Relaxed structures: LaSi2 on InGaP2(110)

The contact is strained to fit the semiconductor's face, in one or more orientations, and the learned potential PET-MAD chose the terminations. DFT then relaxed each cell, with the semiconductor's middle held.

A periodic cell with two interfaces (Ga30In32La32P64Si48), relaxed in r2SCAN:
206
Lattice="-8.0041 5.7136 0 -4.002 -11.4271 0 0.3553 -4.8616 41.8415" pbc="T T T"
In -6.003 -8.57 0
P -8.004 -7.021 0
P -4.002 -7.021 0
In -10.005 -2.857 0
In -6.003 -2.857 0
In -2.001 -2.857 0
P -8.004 -1.308 0
P -4.002 -1.308 0
In -6.003 2.857 0
P -8.004 4.406 0
Ga -4.002 -11.427 2.001
P -6.003 -10.119 2.001
Ga -8.004 -5.714 2.001
Ga -4.002 -5.714 2.001
P -10.005 -4.406 2.001
P -6.003 -4.406 2.001
P -2.001 -4.406 2.001
Ga -8.004 0 2.001
Ga -4.002 0 2.001
P -6.003 1.308 2.001
In -6.003 -8.57 4.002
P -8.004 -7.021 4.002
P -4.002 -7.021 4.002
In -10.005 -2.857 4.002
In -6.003 -2.857 4.002
In -2.001 -2.857 4.002
P -8.004 -1.308 4.002
P -4.002 -1.308 4.002
In -6.003 2.857 4.002
P -8.004 4.406 4.002
Ga -4.002 -11.427 6.003
P -6.003 -10.119 6.003
Ga -8.004 -5.714 6.003
Ga -4.002 -5.714 6.003
P -10.005 -4.406 6.003
P -6.003 -4.406 6.003
P -2.001 -4.406 6.003
Ga -8.004 0 6.003
Ga -4.002 0 6.003
P -6.003 1.308 6.003
P -4.011 -1.329 7.939
P -7.996 4.33 7.908
In -6.004 -8.591 8.038
P -7.957 -6.964 8.039
P -4.013 -7.03 7.967
In -10.017 -2.851 8.045
In -2.024 -2.897 8.04
P -7.992 -1.302 8.033
In -5.917 2.873 8.016
In -6.02 -2.92 8.051
Ga -4.089 -11.571 9.854
Ga -4.047 -0.007 9.91
Ga -3.934 -5.755 9.973
Ga -7.896 0.077 10.015
P -6.034 -10.128 10.09
Ga -8.053 -5.667 10.084
P -10.059 -4.384 10.079
P -1.977 -4.418 10.058
P -5.946 1.429 10.058
P -5.931 -4.371 10.177
In -5.282 -2.073 11.365
P -3.705 -7.197 11.827
P -0.339 -1.432 11.921
In -6.257 -8.129 11.991
In -2.515 -2.96 12.11
P -7.522 -0.994 12.12
P -8.402 -6.753 12.181
In -9.25 -2.821 12.22
In -6.185 2.748 12.35
La -3.944 -10.053 12.539
P -3.836 -0.18 14.093
P -5.766 -5.749 14.156
La -3.059 -6.827 14.721
La -8.647 -5.088 14.819
La -6.716 0.572 14.818
La -4.811 -3.04 14.945
La -1.038 -1.319 14.865
La -7.038 -8.738 14.985
Si -3.918 -9.836 15.809
Si -9.947 -7.852 15.922
Si -1.898 -4.137 15.976
Si -7.867 -2.17 15.967
Si -5.907 -5.927 16.326
Si -3.903 -0.203 16.293
Si -10.896 -5.951 17.108
Si -8.86 -0.27 17.136
Si -8.979 -9.667 17.226
Si -4.83 -7.942 17.156
Si -2.862 -2.212 17.221
Si -6.911 -3.959 17.263
La -9.904 -3.105 18.295
La -7.905 2.609 18.32
La -5.858 -10.72 18.381
La -7.933 -6.89 18.396
La -3.85 -5.006 18.41
La -5.916 -1.171 18.405
Si -4.875 -7.857 19.521
Si -10.896 -5.952 19.499
Si -8.876 -0.256 19.509
Si -8.892 -9.775 19.562
Si -6.88 -4.059 19.587
Si -2.885 -2.136 19.558
Si -4.87 -12.631 20.606
Si -6.888 -8.807 20.608
Si -2.853 -6.935 20.589
Si -8.916 -4.97 20.604
Si -4.882 -3.083 20.649
Si -6.918 0.745 20.634
La -3.874 -9.761 21.789
La -9.897 -7.855 21.809
La -5.858 -5.957 21.796
La -1.884 -4.055 21.797
La -7.881 -2.129 21.817
La -3.901 -0.242 21.812
Si -4.872 -12.651 22.931
Si -6.922 -8.82 22.927
Si -2.832 -6.905 22.906
Si -8.874 -4.987 22.921
Si -4.889 -3.099 22.971
Si -6.893 0.719 22.966
Si -5.904 -10.736 24.033
Si -9.873 -3.09 24.044
Si -7.861 -6.883 24.082
Si -3.857 -5.014 24.062
Si -5.879 -1.168 24.137
Si -7.895 2.603 24.129
La -4.859 -7.871 25.105
La -8.924 -9.724 25.24
La -10.842 -5.996 25.16
La -6.884 -4.025 25.204
La -2.89 -2.16 25.206
La -0.852 -5.956 25.272
Si -5.917 -10.747 26.346
Si -1.803 -8.812 26.388
Si -7.879 -6.974 26.431
Si -3.811 -5.057 26.405
Si 0.171 -3.087 26.502
Si -5.891 -1.174 26.498
Si -3.909 -9.786 27.17
Si -5.823 -5.996 27.268
Si -7.897 -11.604 27.437
Si -1.951 -4.06 27.524
Si -7.82 -2.08 27.633
Si -9.799 -7.736 27.683
La -5.098 -12.708 28.648
La -8.62 -4.912 28.622
La -4.894 -3.142 28.742
La -6.687 -8.852 28.79
La -3.046 -7.201 28.754
La -6.618 0.928 28.809
P -3.716 -10.188 29.321
P -5.828 -6.048 29.462
P -7.793 -11.842 29.678
Ga -1.777 -4.651 29.952
In -7.934 -1.478 30.464
La -10.298 -6.475 31.09
P -0.805 -2.96 31.31
P -1.718 -8.859 31.512
In -3.946 -4.997 31.565
P -5.948 -3.324 31.604
Ga -3.987 -9.889 31.734
P -9.484 -9.254 31.717
P -6.002 -8.824 31.711
Ga -7.688 -4.945 31.669
Ga -7.564 -10.523 31.975
Ga -7.399 0.871 31.988
In -5.55 -13.502 33.719
P -7.604 -11.974 33.827
P -3.608 -11.868 33.823
In -1.658 -7.732 33.799
P -7.742 -6.063 33.832
In -5.674 -2.035 33.783
In -9.624 -7.768 33.932
In -5.764 -7.624 33.908
P -3.679 -6.17 33.855
P -7.663 -0.437 33.915
Ga -7.649 -10.575 35.839
Ga -3.647 -10.575 35.839
P -9.65 -9.267 35.839
P -5.648 -9.267 35.839
P -1.646 -9.267 35.839
Ga -7.649 -4.862 35.839
Ga -3.647 -4.862 35.839
P -5.648 -3.554 35.839
P -1.646 -3.554 35.839
Ga -7.649 0.852 35.839
In -5.648 -13.432 37.84
P -7.649 -11.883 37.84
P -3.647 -11.883 37.84
In -9.65 -7.718 37.84
In -5.648 -7.718 37.84
In -1.646 -7.718 37.84
P -7.649 -6.169 37.84
P -3.647 -6.169 37.84
In -5.648 -2.005 37.84
P -7.649 -0.456 37.84
Ga -7.649 -10.575 39.841
Ga -3.647 -10.575 39.841
P -9.65 -9.267 39.841
P -5.648 -9.267 39.841
P -1.646 -9.267 39.841
Ga -7.649 -4.862 39.841
Ga -3.647 -4.862 39.841
P -5.648 -3.554 39.841
P -1.646 -3.554 39.841
Ga -7.649 0.852 39.841
